Relaxed structures from a DFT study of interstitial Si at the C core of the basal 90° Shockley partial in SiC (P63mc)

They can include metastable forms and reference structures, such as a clean host or a free molecule. Learned potentials proposed many of the starting structures, and made any amorphous part.

The defect in the perfect supercell (C448Si449, charge -2), relaxed in r2SCAN:
897
Lattice="18.6574 -20.1532 -1.5388 18.6574 20.1532 1.5388 0 0 12.3107" pbc="T T T"
Si 17.734 -17.593 -0.036
C 17.746 -15.702 -0.021
Si 15.977 -15.102 -0.008
Si 21.323 -15.126 -0.001
C 15.983 -13.213 -0.003
C 21.325 -13.228 -0.002
Si 14.21 -12.59 -0.002
Si 19.547 -12.598 -0.003
Si 24.881 -12.594 -0.003
C 14.213 -10.695 -0.001
C 19.548 -10.699 -0.002
C 24.879 -10.698 -0.002
Si 10.662 -10.077 -0.001
Si 15.992 -10.076 -0.001
Si 21.324 -10.08 -0.002
Si 26.655 -10.077 -0.001
C 10.667 -8.189 -0.001
C 15.995 -8.187 -0.001
C 21.324 -8.189 -0.001
C 26.653 -8.189 0
Si 7.113 -7.559 -0.001
Si 12.443 -7.557 -0.001
Si 17.772 -7.559 -0.001
Si 23.1 -7.56 -0.001
Si 28.43 -7.557 0
C 7.125 -5.668 -0.001
C 12.45 -5.663 -0.001
C 17.774 -5.663 -0.001
C 23.099 -5.665 0
C 28.424 -5.664 0.001
Si 5.343 -5.041 0.006
Si 10.673 -5.04 -0.001
Si 15.998 -5.04 -0.001
Si 21.324 -5.041 -0.001
Si 26.65 -5.04 0
Si 31.98 -5.036 -0.001
C 5.361 -3.155 0
C 10.682 -3.153 -0.001
C 16.001 -3.152 0
C 21.322 -3.152 0
C 26.642 -3.152 0
C 31.963 -3.15 -0.004
Si 3.565 -2.529 0.023
Si 8.905 -2.521 -0.001
Si 14.226 -2.52 0
Si 19.547 -2.521 0
Si 24.869 -2.521 0
Si 30.19 -2.518 -0.004
C 3.649 -0.624 -0.021
C 8.928 -0.626 -0.01
C 14.23 -0.625 0
C 19.546 -0.627 0
C 24.86 -0.626 0
C 30.154 -0.624 -0.011
Si 16.001 -0.001 0
Si 21.319 -0.002 0
Si 26.635 -0.002 -0.001
C 18.596 -18.171 1.504
Si 20.426 -17.667 1.523
C 15.092 -15.73 1.536
C 20.431 -15.748 1.532
Si 18.65 -15.122 1.531
C 13.321 -13.222 1.537
C 18.656 -13.224 1.535
C 23.997 -13.217 1.536
Si 16.879 -12.595 1.536
Si 22.213 -12.599 1.536
C 11.549 -10.7 1.538
C 16.881 -10.697 1.537
C 22.213 -10.701 1.537
Si 13.326 -10.075 1.538
Si 18.659 -10.079 1.537
Si 23.99 -10.079 1.538
C 8.004 -8.194 1.538
C 13.33 -8.187 1.538
C 18.66 -8.188 1.538
C 23.988 -8.189 1.538
C 29.318 -8.188 1.539
Si 9.779 -7.559 1.538
Si 15.107 -7.558 1.538
Si 20.436 -7.56 1.538
Si 25.765 -7.559 1.538
C 9.789 -5.666 1.538
C 15.112 -5.663 1.538
C 20.436 -5.664 1.538
C 25.761 -5.664 1.539
C 31.09 -5.662 1.54
Si 8.011 -5.042 1.539
Si 13.335 -5.04 1.538
Si 18.661 -5.041 1.538
Si 23.987 -5.041 1.538
Si 29.316 -5.038 1.539
C 8.026 -3.156 1.539
C 13.341 -3.151 1.538
C 18.661 -3.152 1.538
C 23.982 -3.153 1.539
C 29.304 -3.151 1.539
Si 6.246 -2.525 1.541
Si 11.565 -2.52 1.539
Si 16.886 -2.52 1.539
Si 22.208 -2.521 1.538
Si 27.531 -2.52 1.538
Si 32.856 -2.513 1.532
C 6.304 -0.625 1.521
C 11.573 -0.625 1.538
C 16.887 -0.626 1.539
C 22.204 -0.627 1.539
C 27.516 -0.625 1.538
C 32.768 -0.621 1.515
Si 8.05 -0.001 1.528
Si 13.342 -0.001 1.538
Si 18.66 -0.002 1.539
Si 23.979 -0.002 1.539
Si 29.291 -0.001 1.537
Si 34.53 0.003 1.498
C 2.701 1.896 1.53
C 8.029 1.893 1.536
C 13.341 1.888 1.538
C 18.66 1.886 1.539
C 23.98 1.886 1.538
C 29.299 1.889 1.537
C 34.61 1.905 1.524
Si 4.469 2.53 1.537
Si 9.795 2.522 1.537
Si 15.113 2.519 1.538
Si 20.435 2.518 1.539
Si 25.757 2.518 1.538
Si 31.08 2.52 1.536
C 4.458 4.425 1.54
C 9.789 4.418 1.537
C 15.111 4.412 1.538
C 20.435 4.41 1.538
C 25.759 4.412 1.538
C 31.085 4.418 1.536
Si 8.01 5.042 1.536
Si 13.334 5.038 1.538
Si 18.66 5.036 1.539
Si 23.986 5.036 1.538
Si 29.312 5.038 1.537
C 8.004 6.931 1.536
C 13.331 6.925 1.538
C 18.659 6.921 1.539
C 23.987 6.922 1.538
C 29.314 6.928 1.538
Si 11.554 7.559 1.538
Si 16.882 7.556 1.539
Si 22.211 7.554 1.538
Si 27.54 7.557 1.538
C 16.881 9.446 1.539
C 22.214 9.444 1.538
C 11.551 9.452 1.538
C 27.543 9.451 1.538
Si 13.328 10.077 1.539
Si 18.66 10.071 1.538
Si 23.991 10.071 1.536
C 18.66 11.949 1.537
C 13.324 11.963 1.539
C 23.997 11.952 1.534
Si 15.103 12.598 1.54
Si 20.438 12.59 1.539
C 15.095 14.488 1.539
C 20.443 14.471 1.54
Si 18.664 15.119 1.539
C 18.67 16.987 1.546
Si 2.908 0.006 1.592
Si 16.895 17.667 1.551
C 1.472 -0.866 1.97
Si 36.903 0.125 2.909
C 18.777 19.46 2.981
Si 17.744 -17.614 3.081
C 17.753 -15.718 3.08
Si 15.981 -15.108 3.077
Si 21.325 -15.124 3.069
C 15.986 -13.217 3.075
C 21.325 -13.227 3.074
Si 14.211 -12.592 3.075
Si 19.546 -12.598 3.074
Si 24.881 -12.593 3.077
C 14.214 -10.696 3.076
C 19.547 -10.7 3.075
C 24.879 -10.698 3.077
Si 10.662 -10.077 3.077
Si 15.993 -10.077 3.076
Si 21.324 -10.08 3.076
Si 26.655 -10.077 3.077
C 10.667 -8.19 3.077
C 15.995 -8.187 3.076
C 21.324 -8.189 3.076
C 26.653 -8.188 3.077
Si 7.116 -7.563 3.078
Si 12.443 -7.557 3.077
Si 17.772 -7.559 3.076
Si 23.1 -7.56 3.077
Si 28.43 -7.557 3.078
C 7.131 -5.673 3.079
C 12.45 -5.663 3.078
C 17.774 -5.663 3.077
C 23.099 -5.665 3.077
C 28.425 -5.663 3.078
Si 5.351 -5.047 3.075
Si 10.673 -5.04 3.078
Si 15.998 -5.04 3.077
Si 21.324 -5.041 3.077
Si 26.651 -5.04 3.078
Si 31.984 -5.034 3.078
C 5.368 -3.165 3.082
C 10.683 -3.153 3.078
C 16.001 -3.151 3.077
C 21.322 -3.153 3.077
C 26.643 -3.152 3.078
C 31.969 -3.147 3.079
Si 3.57 -2.525 3.062
Si 8.906 -2.522 3.079
Si 14.225 -2.52 3.078
Si 19.547 -2.521 3.077
Si 24.87 -2.521 3.077
Si 30.195 -2.518 3.078
C 3.812 -0.628 3.104
C 8.924 -0.624 3.08
C 14.229 -0.625 3.078
C 19.546 -0.627 3.077
C 24.862 -0.626 3.077
C 30.164 -0.624 3.079
C 35.231 -0.622 3.104
Si 5.49 0.005 3.09
Si 10.688 -0.001 3.079
Si 16.001 -0.001 3.078
Si 21.319 -0.002 3.077
Si 26.637 -0.002 3.077
Si 31.939 -0.003 3.081
C 5.384 1.905 3.077
C 10.683 1.89 3.078
C 16 1.887 3.078
C 21.32 1.886 3.077
C 26.64 1.887 3.077
C 31.96 1.891 3.077
Si 7.143 2.531 3.076
Si 12.453 2.52 3.078
Si 17.774 2.518 3.078
Si 23.096 2.518 3.077
Si 28.419 2.519 3.077
Si 33.743 2.522 3.075
C 7.13 4.426 3.076
C 12.45 4.415 3.078
C 17.773 4.411 3.078
C 23.097 4.411 3.077
C 28.422 4.414 3.076
Si 5.347 5.048 3.074
Si 10.672 5.04 3.077
Si 15.997 5.037 3.078
Si 21.323 5.036 3.077
Si 26.649 5.037 3.077
Si 31.976 5.04 3.076
C 10.667 6.928 3.077
C 15.994 6.923 3.078
C 21.323 6.921 3.077
C 26.651 6.924 3.077
Si 8.889 7.559 3.077
Si 14.217 7.557 3.078
Si 19.547 7.554 3.078
Si 24.876 7.554 3.076
Si 30.204 7.559 3.076
C 14.214 9.448 3.078
C 19.548 9.443 3.078
C 24.879 9.445 3.076
C 8.887 9.454 3.077
Si 10.663 10.077 3.077
Si 15.992 10.073 3.078
Si 21.326 10.069 3.077
Si 26.655 10.074 3.077
C 21.332 11.948 3.077
C 15.987 11.954 3.078
Si 12.439 12.598 3.078
Si 17.766 12.583 3.071
Si 23.115 12.578 3.079
C 17.758 14.457 3.062
C 23.134 14.451 3.08
Si 15.994 15.124 3.072
Si 21.355 15.081 3.078
C 21.385 16.914 3.074
C 15.975 17.01 3.069
Si 19.567 17.631 3.144
Si 0.877 -0.603 4.475
C 18.628 -18.2 4.645
Si 20.435 -17.636 4.61
C 15.088 -15.725 4.618
C 20.433 -15.734 4.613
Si 18.65 -15.112 4.617
C 13.32 -13.22 4.615
C 18.657 -13.219 4.615
C 23.995 -13.22 4.618
Si 16.879 -12.592 4.614
Si 22.212 -12.599 4.614
C 11.549 -10.699 4.616
C 16.881 -10.696 4.614
C 22.213 -10.701 4.615
Si 13.326 -10.075 4.615
Si 18.659 -10.078 4.614
Si 23.989 -10.079 4.616
C 8.004 -8.193 4.618
C 13.331 -8.187 4.616
C 18.66 -8.188 4.615
C 23.988 -8.189 4.616
C 29.318 -8.189 4.617
Si 9.779 -7.559 4.617
Si 15.107 -7.557 4.615
Si 20.436 -7.56 4.615
Si 25.765 -7.559 4.616
C 9.789 -5.666 4.618
C 15.112 -5.663 4.616
C 20.436 -5.664 4.616
C 25.761 -5.664 4.616
C 31.09 -5.663 4.617
Si 8.011 -5.042 4.617
Si 13.336 -5.04 4.617
Si 18.661 -5.041 4.616
Si 23.987 -5.041 4.616
Si 29.316 -5.038 4.617
C 8.026 -3.156 4.62
C 13.341 -3.151 4.617
C 18.661 -3.152 4.616
C 23.982 -3.153 4.616
C 29.304 -3.151 4.617
Si 6.247 -2.523 4.617
Si 11.565 -2.52 4.618
Si 16.887 -2.521 4.616
Si 22.208 -2.521 4.616
Si 27.531 -2.52 4.617
Si 32.857 -2.515 4.625
C 11.574 -0.625 4.619
C 16.887 -0.626 4.616
C 22.203 -0.627 4.616
C 27.516 -0.625 4.617
C 32.776 -0.621 4.65
Si 8.055 0 4.634
Si 13.343 -0.001 4.617
Si 18.66 -0.002 4.616
Si 23.978 -0.002 4.615
Si 29.291 -0.001 4.619
Si 2.929 0.071 4.591
C 2.722 1.948 4.609
C 8.029 1.894 4.62
C 13.341 1.888 4.617
C 18.66 1.886 4.616
C 23.98 1.886 4.615
C 29.299 1.89 4.617
C 34.615 1.903 4.628
Si 9.795 2.523 4.619
Si 15.113 2.519 4.617
Si 20.435 2.518 4.616
Si 25.756 2.519 4.615
Si 31.079 2.52 4.617
Si 4.484 2.553 4.609
C 4.467 4.441 4.613
C 9.789 4.418 4.617
C 15.111 4.413 4.617
C 20.435 4.411 4.616
C 25.759 4.413 4.615
C 31.085 4.418 4.615
Si 8.009 5.042 4.617
Si 13.334 5.038 4.617
Si 18.66 5.036 4.616
Si 23.985 5.036 4.616
Si 29.312 5.039 4.615
C 8.003 6.931 4.617
C 13.331 6.925 4.617
C 18.659 6.921 4.617
C 23.987 6.922 4.616
C 29.314 6.928 4.615
Si 11.554 7.559 4.617
Si 16.882 7.555 4.617
Si 22.211 7.553 4.616
Si 27.539 7.557 4.616
C 16.88 9.445 4.617
C 22.214 9.442 4.617
C 11.551 9.453 4.617
C 27.543 9.45 4.616
Si 13.328 10.077 4.617
Si 18.658 10.07 4.616
Si 23.992 10.067 4.617
C 18.656 11.95 4.616
C 24 11.945 4.618
C 13.325 11.964 4.617
Si 15.105 12.598 4.616
Si 20.439 12.581 4.616
C 15.101 14.491 4.616
C 20.44 14.458 4.615
Si 18.64 15.065 4.603
C 18.607 16.9 4.607
Si 16.864 17.655 4.604
C 6.312 -0.625 4.651
Si 34.538 0.007 4.662
Si 3.565 -2.524 6.147
Si 21.349 15.078 6.148
Si 19.537 17.393 6.147
Si 17.746 -17.602 6.168
C 17.751 -15.709 6.164
Si 15.979 -15.1 6.155
Si 21.321 -15.12 6.152
C 15.985 -13.212 6.153
C 21.325 -13.225 6.153
Si 14.21 -12.589 6.153
Si 19.547 -12.593 6.152
Si 24.88 -12.595 6.156
C 14.214 -10.695 6.154
C 19.548 -10.697 6.153
C 24.879 -10.7 6.155
Si 10.661 -10.076 6.155
Si 15.993 -10.075 6.153
Si 21.325 -10.079 6.154
Si 26.655 -10.077 6.155
C 10.667 -8.189 6.156
C 15.995 -8.186 6.154
C 21.324 -8.189 6.154
C 26.652 -8.189 6.155
Si 7.113 -7.559 6.156
Si 12.443 -7.557 6.155
Si 17.772 -7.558 6.154
Si 23.1 -7.559 6.154
Si 28.43 -7.558 6.155
C 7.122 -5.667 6.157
C 12.45 -5.663 6.156
C 17.774 -5.663 6.154
C 23.099 -5.664 6.155
C 28.424 -5.665 6.155
Si 5.341 -5.042 6.153
Si 10.673 -5.04 6.156
Si 15.999 -5.04 6.155
Si 21.324 -5.041 6.154
Si 26.65 -5.041 6.155
Si 31.979 -5.038 6.159
C 5.352 -3.154 6.156
C 10.683 -3.152 6.158
C 16.002 -3.151 6.155
C 21.321 -3.152 6.154
C 26.641 -3.153 6.155
C 31.963 -3.153 6.161
Si 8.906 -2.521 6.159
Si 14.226 -2.52 6.155
Si 19.547 -2.521 6.155
Si 24.868 -2.521 6.155
Si 30.19 -2.519 6.159
C 3.633 -0.625 6.192
C 8.931 -0.625 6.17
C 14.231 -0.625 6.155
C 19.546 -0.627 6.155
C 24.859 -0.627 6.154
C 30.155 -0.624 6.166
C 35.454 -0.623 6.189
Si 5.391 -0.003 6.178
Si 10.692 -0.001 6.163
Si 16.002 -0.001 6.155
Si 21.319 -0.002 6.154
Si 26.633 -0.002 6.154
Si 31.927 0.002 6.174
C 5.357 1.894 6.156
C 10.683 1.89 6.158
C 16.001 1.887 6.155
C 21.32 1.886 6.155
C 26.638 1.888 6.154
C 31.954 1.896 6.161
Si 7.128 2.521 6.157
Si 12.453 2.52 6.157
Si 17.774 2.518 6.155
Si 23.095 2.518 6.154
Si 28.415 2.521 6.154
Si 33.737 2.53 6.162
C 7.122 4.418 6.155
C 12.449 4.415 6.156
C 17.773 4.411 6.155
C 23.097 4.411 6.155
C 28.42 4.416 6.153
Si 5.341 5.044 6.156
Si 10.671 5.039 6.156
Si 15.997 5.037 6.156
Si 21.323 5.036 6.155
Si 26.648 5.038 6.154
Si 31.973 5.043 6.154
C 10.667 6.928 6.156
C 15.994 6.923 6.156
C 21.323 6.921 6.156
C 26.65 6.925 6.155
Si 8.889 7.559 6.156
Si 14.218 7.557 6.155
Si 19.547 7.555 6.156
Si 24.875 7.555 6.156
Si 30.203 7.56 6.154
C 14.214 9.448 6.155
C 19.547 9.444 6.156
C 24.879 9.445 6.157
C 8.887 9.453 6.155
Si 10.663 10.077 6.155
Si 15.991 10.073 6.156
Si 21.326 10.07 6.156
Si 26.654 10.074 6.156
C 21.33 11.95 6.158
C 15.987 11.954 6.157
Si 12.439 12.598 6.155
Si 17.765 12.582 6.159
Si 23.112 12.581 6.155
C 17.759 14.46 6.164
C 23.127 14.461 6.154
Si 15.991 15.119 6.159
C 21.37 16.94 6.152
C 15.974 17.003 6.161
Si 37.214 0.065 6.312
C 18.641 -18.252 7.692
Si 20.427 -17.641 7.694
C 15.082 -15.721 7.688
C 20.429 -15.737 7.692
Si 18.651 -15.101 7.692
C 13.319 -13.217 7.692
C 18.659 -13.212 7.692
C 23.992 -13.228 7.693
Si 16.879 -12.589 7.692
Si 22.212 -12.6 7.693
C 11.549 -10.698 7.693
C 16.881 -10.694 7.692
C 22.213 -10.701 7.693
Si 13.326 -10.074 7.693
Si 18.66 -10.076 7.692
Si 23.989 -10.079 7.693
C 8.002 -8.19 7.695
C 13.331 -8.186 7.694
C 18.66 -8.187 7.693
C 23.988 -8.189 7.694
C 29.316 -8.19 7.694
Si 9.778 -7.557 7.694
Si 15.108 -7.557 7.693
Si 20.436 -7.559 7.693
Si 25.764 -7.559 7.694
C 9.785 -5.664 7.695
C 15.112 -5.663 7.694
C 20.437 -5.664 7.693
C 25.761 -5.665 7.694
C 31.086 -5.667 7.695
Si 8.006 -5.038 7.695
Si 13.336 -5.04 7.694
Si 18.661 -5.041 7.693
Si 23.986 -5.041 7.693
Si 29.313 -5.04 7.695
C 8.016 -3.151 7.696
C 13.343 -3.151 7.695
C 18.662 -3.152 7.694
C 23.981 -3.152 7.693
C 29.299 -3.154 7.695
Si 6.234 -2.52 7.697
Si 11.567 -2.52 7.695
Si 16.887 -2.521 7.694
Si 22.208 -2.521 7.693
Si 27.527 -2.521 7.694
Si 32.856 -2.519 7.699
C 6.264 -0.625 7.714
C 11.58 -0.625 7.697
C 16.888 -0.626 7.694
C 22.203 -0.627 7.693
C 27.506 -0.626 7.694
C 32.818 -0.621 7.706
Si 2.669 -0.007 7.699
Si 8.029 -0.003 7.704
Si 13.346 -0.001 7.696
Si 18.661 -0.002 7.694
Si 23.976 -0.002 7.693
Si 29.276 0 7.695
Si 34.599 0.004 7.71
C 2.667 1.887 7.691
C 8.018 1.889 7.697
C 13.343 1.888 7.695
C 18.661 1.886 7.694
C 23.979 1.886 7.693
C 29.292 1.892 7.693
C 34.622 1.903 7.697
Si 4.447 2.514 7.691
Si 9.789 2.519 7.696
Si 15.114 2.519 7.694
Si 20.435 2.518 7.694
Si 25.755 2.519 7.693
Si 31.071 2.527 7.692
C 4.447 4.415 7.691
C 9.785 4.415 7.695
C 15.112 4.413 7.694
C 20.436 4.411 7.694
C 25.759 4.413 7.693
C 31.079 4.423 7.692
Si 8.004 5.037 7.695
Si 13.335 5.038 7.695
Si 18.66 5.037 7.694
Si 23.985 5.037 7.694
Si 29.308 5.041 7.692
C 8.002 6.928 7.694
C 13.331 6.925 7.694
C 18.659 6.922 7.695
C 23.986 6.923 7.694
C 29.312 6.93 7.693
Si 11.554 7.558 7.694
Si 16.882 7.556 7.695
Si 22.211 7.555 7.695
Si 27.538 7.558 7.694
C 16.881 9.446 7.695
C 22.214 9.445 7.696
C 11.551 9.452 7.694
C 27.543 9.452 7.695
Si 13.328 10.076 7.694
Si 18.659 10.071 7.696
Si 23.99 10.072 7.696
C 13.324 11.962 7.695
C 18.658 11.952 7.699
C 23.996 11.956 7.698
Si 15.103 12.595 7.696
Si 20.438 12.588 7.696
C 15.096 14.485 7.698
C 20.438 14.474 7.696
Si 18.642 15.076 7.716
C 18.632 16.937 7.736
Si 16.868 17.629 7.699
C 0.882 -0.625 7.762
Si 17.744 -17.604 9.211
C 17.751 -15.712 9.219
Si 15.977 -15.103 9.226
Si 21.32 -15.123 9.234
C 15.985 -13.213 9.23
C 21.324 -13.227 9.231
Si 14.21 -12.589 9.231
Si 19.548 -12.591 9.231
Si 24.879 -12.597 9.231
C 14.214 -10.695 9.232
C 19.548 -10.695 9.231
C 24.879 -10.701 9.231
Si 10.662 -10.076 9.232
Si 15.993 -10.075 9.232
Si 21.325 -10.079 9.232
Si 26.654 -10.078 9.232
C 10.667 -8.188 9.232
C 15.995 -8.186 9.232
C 21.324 -8.188 9.232
C 26.652 -8.19 9.232
Si 7.111 -7.556 9.233
Si 12.443 -7.556 9.232
Si 17.772 -7.558 9.232
Si 23.1 -7.559 9.232
Si 28.429 -7.558 9.233
C 7.117 -5.663 9.233
C 12.449 -5.663 9.232
C 17.774 -5.663 9.232
C 23.099 -5.664 9.232
C 28.422 -5.666 9.233
Si 5.334 -5.035 9.235
Si 10.672 -5.039 9.233
Si 15.999 -5.04 9.232
Si 21.324 -5.041 9.232
Si 26.649 -5.041 9.233
Si 31.977 -5.04 9.234
C 10.681 -3.152 9.233
C 16.002 -3.152 9.233
C 21.322 -3.152 9.232
C 26.64 -3.153 9.233
C 31.962 -3.155 9.233
C 5.343 -3.148 9.234
Si 3.555 -2.515 9.24
Si 8.904 -2.52 9.233
Si 14.227 -2.52 9.233
Si 19.547 -2.521 9.233
Si 24.867 -2.521 9.233
Si 30.189 -2.52 9.232
C 3.56 -0.621 9.246
C 8.925 -0.625 9.233
C 14.233 -0.626 9.233
C 19.546 -0.627 9.233
C 24.856 -0.627 9.233
C 30.152 -0.624 9.227
C 35.505 -0.617 9.233
Si 5.344 -0.006 9.241
Si 10.689 -0.001 9.233
Si 16.003 -0.001 9.233
Si 21.319 -0.002 9.233
Si 26.629 -0.001 9.232
Si 31.922 0.003 9.223
C 5.342 1.887 9.233
C 10.682 1.889 9.233
C 16.002 1.887 9.233
C 21.32 1.886 9.233
C 26.636 1.888 9.232
C 31.95 1.897 9.227
Si 7.118 2.515 9.233
Si 12.453 2.52 9.233
Si 17.775 2.518 9.233
Si 23.095 2.518 9.233
Si 28.412 2.522 9.231
Si 33.731 2.537 9.224
C 7.115 4.414 9.232
C 12.449 4.414 9.233
C 17.774 4.411 9.233
C 23.097 4.411 9.233
C 28.419 4.417 9.231
Si 5.332 5.032 9.233
Si 10.67 5.038 9.233
Si 15.998 5.038 9.233
Si 21.323 5.036 9.233
Si 26.646 5.038 9.232
Si 31.969 5.046 9.23
C 10.667 6.927 9.233
C 15.995 6.924 9.233
C 21.323 6.921 9.233
C 26.649 6.926 9.232
Si 8.889 7.558 9.232
Si 14.218 7.557 9.233
Si 19.547 7.555 9.234
Si 24.875 7.557 9.233
Si 30.202 7.561 9.232
C 14.215 9.449 9.233
C 19.548 9.445 9.235
C 24.879 9.448 9.235
C 8.886 9.452 9.232
Si 10.663 10.076 9.233
Si 15.992 10.073 9.234
Si 21.325 10.074 9.235
Si 26.654 10.076 9.233
C 15.988 11.955 9.235
C 21.327 11.958 9.236
Si 12.437 12.595 9.234
Si 17.766 12.584 9.243
Si 23.102 12.597 9.233
C 23.106 14.49 9.233
Si 15.985 15.112 9.24
Si 21.322 15.118 9.232
C 15.974 16.998 9.241
C 21.326 17.008 9.232
Si 19.534 17.63 9.243
Si 37.302 0.001 9.266
C 17.756 14.464 9.253
C 18.623 -18.218 10.736
C 32.786 -0.621 10.741
Si 34.547 0.015 10.726
Si 20.429 -17.653 10.77
C 15.086 -15.726 10.763
C 20.429 -15.742 10.771
Si 18.65 -15.107 10.761
C 13.319 -13.22 10.77
C 18.658 -13.215 10.766
C 23.994 -13.225 10.769
Si 16.879 -12.591 10.769
Si 22.213 -12.6 10.77
C 11.549 -10.699 10.771
C 16.881 -10.695 10.77
C 22.213 -10.701 10.77
Si 13.326 -10.075 10.771
Si 18.659 -10.078 10.771
Si 23.989 -10.079 10.77
C 8.003 -8.191 10.77
C 13.331 -8.186 10.771
C 18.66 -8.187 10.771
C 23.988 -8.189 10.771
C 29.316 -8.19 10.772
Si 9.778 -7.557 10.771
Si 15.107 -7.557 10.771
Si 20.436 -7.559 10.771
Si 25.764 -7.559 10.771
C 9.786 -5.664 10.771
C 15.112 -5.663 10.771
C 20.437 -5.664 10.771
C 25.761 -5.665 10.772
C 31.086 -5.666 10.772
Si 8.007 -5.039 10.772
Si 13.336 -5.04 10.771
Si 18.661 -5.041 10.771
Si 23.986 -5.041 10.772
Si 29.313 -5.04 10.772
C 8.019 -3.152 10.77
C 13.342 -3.151 10.771
C 18.662 -3.152 10.772
C 23.981 -3.153 10.772
C 29.3 -3.153 10.77
Si 6.237 -2.521 10.774
Si 11.566 -2.52 10.771
Si 16.887 -2.521 10.772
Si 22.208 -2.521 10.772
Si 27.528 -2.52 10.771
Si 32.859 -2.517 10.768
C 0.869 -0.613 10.803
C 6.271 -0.626 10.758
C 11.578 -0.625 10.77
C 16.888 -0.626 10.772
C 22.203 -0.627 10.772
C 27.509 -0.626 10.769
Si 2.666 -0.007 10.805
Si 8.031 -0.003 10.765
Si 13.345 -0.001 10.771
Si 18.661 -0.002 10.772
Si 23.977 -0.002 10.772
Si 29.281 0 10.766
C 2.668 1.886 10.771
C 8.019 1.889 10.769
C 13.342 1.888 10.771
C 18.661 1.886 10.772
C 23.979 1.886 10.772
C 29.294 1.891 10.768
C 34.612 1.913 10.751
Si 4.446 2.511 10.776
Si 9.789 2.519 10.77
Si 15.114 2.519 10.771
Si 20.435 2.518 10.772
Si 25.755 2.519 10.771
Si 31.072 2.525 10.766
C 4.446 4.412 10.772
C 9.785 4.415 10.771
C 15.111 4.413 10.772
C 20.435 4.41 10.772
C 25.759 4.413 10.771
C 31.08 4.422 10.768
Si 8.004 5.037 10.77
Si 13.335 5.038 10.771
Si 18.66 5.036 10.772
Si 23.985 5.036 10.771
Si 29.308 5.041 10.77
C 8.002 6.928 10.77
C 13.331 6.925 10.772
C 18.659 6.922 10.772
C 23.986 6.923 10.771
C 29.312 6.93 10.771
Si 11.554 7.558 10.771
Si 16.883 7.557 10.772
Si 22.211 7.556 10.772
Si 27.538 7.559 10.771
C 16.882 9.447 10.773
C 22.214 9.447 10.772
C 11.551 9.451 10.772
C 27.543 9.452 10.771
Si 13.328 10.076 10.772
Si 18.661 10.073 10.774
Si 23.99 10.076 10.772
C 13.324 11.961 10.773
C 18.661 11.954 10.777
C 23.993 11.963 10.772
Si 15.102 12.595 10.774
Si 20.436 12.598 10.774
C 15.093 14.485 10.776
C 20.436 14.491 10.775
Si 18.651 15.118 10.782
C 18.65 17.005 10.786
Si 16.867 17.635 10.782
C 35.352 -0.602 12.228
Si 37.115 0.047 12.212
Si 5.395 -0.003 12.294
Si 10.69 -0.001 12.306
Si 31.924 0.001 12.291
C 5.361 1.892 12.308
C 10.683 1.889 12.308
C 16.001 1.887 12.31
C 21.32 1.886 12.311
C 26.639 1.888 12.31
C 31.952 1.894 12.301
Si 7.128 2.52 12.309
Si 12.453 2.52 12.309
Si 17.774 2.518 12.31
Si 23.096 2.518 12.31
Si 28.416 2.52 12.309
Si 33.733 2.527 12.297
C 7.122 4.418 12.309
C 12.45 4.414 12.31
C 17.773 4.411 12.31
C 23.097 4.411 12.31
C 28.421 4.415 12.31
Si 5.338 5.037 12.309
Si 10.671 5.039 12.309
Si 15.997 5.037 12.31
Si 21.323 5.036 12.31
Si 26.648 5.037 12.31
Si 31.972 5.043 12.307
C 10.667 6.928 12.31
C 15.995 6.923 12.311
C 21.323 6.921 12.31
C 26.65 6.925 12.31
Si 8.889 7.559 12.309
Si 14.218 7.558 12.311
Si 19.548 7.554 12.311
Si 24.875 7.556 12.309
Si 30.203 7.56 12.309
C 14.216 9.45 12.311
C 19.549 9.443 12.311
C 24.879 9.447 12.309
C 8.886 9.453 12.309
Si 10.663 10.076 12.31
Si 15.994 10.076 12.312
Si 21.326 10.074 12.31
Si 26.654 10.076 12.31
C 15.991 11.959 12.312
C 21.328 11.957 12.31
Si 12.437 12.596 12.311
Si 17.77 12.595 12.313
Si 23.102 12.597 12.312
C 17.764 14.48 12.314
C 23.107 14.49 12.313
Si 15.99 15.121 12.314
Si 21.323 15.123 12.32
C 15.979 17.002 12.317
C 21.33 17.011 12.316
Si 19.54 17.639 12.343
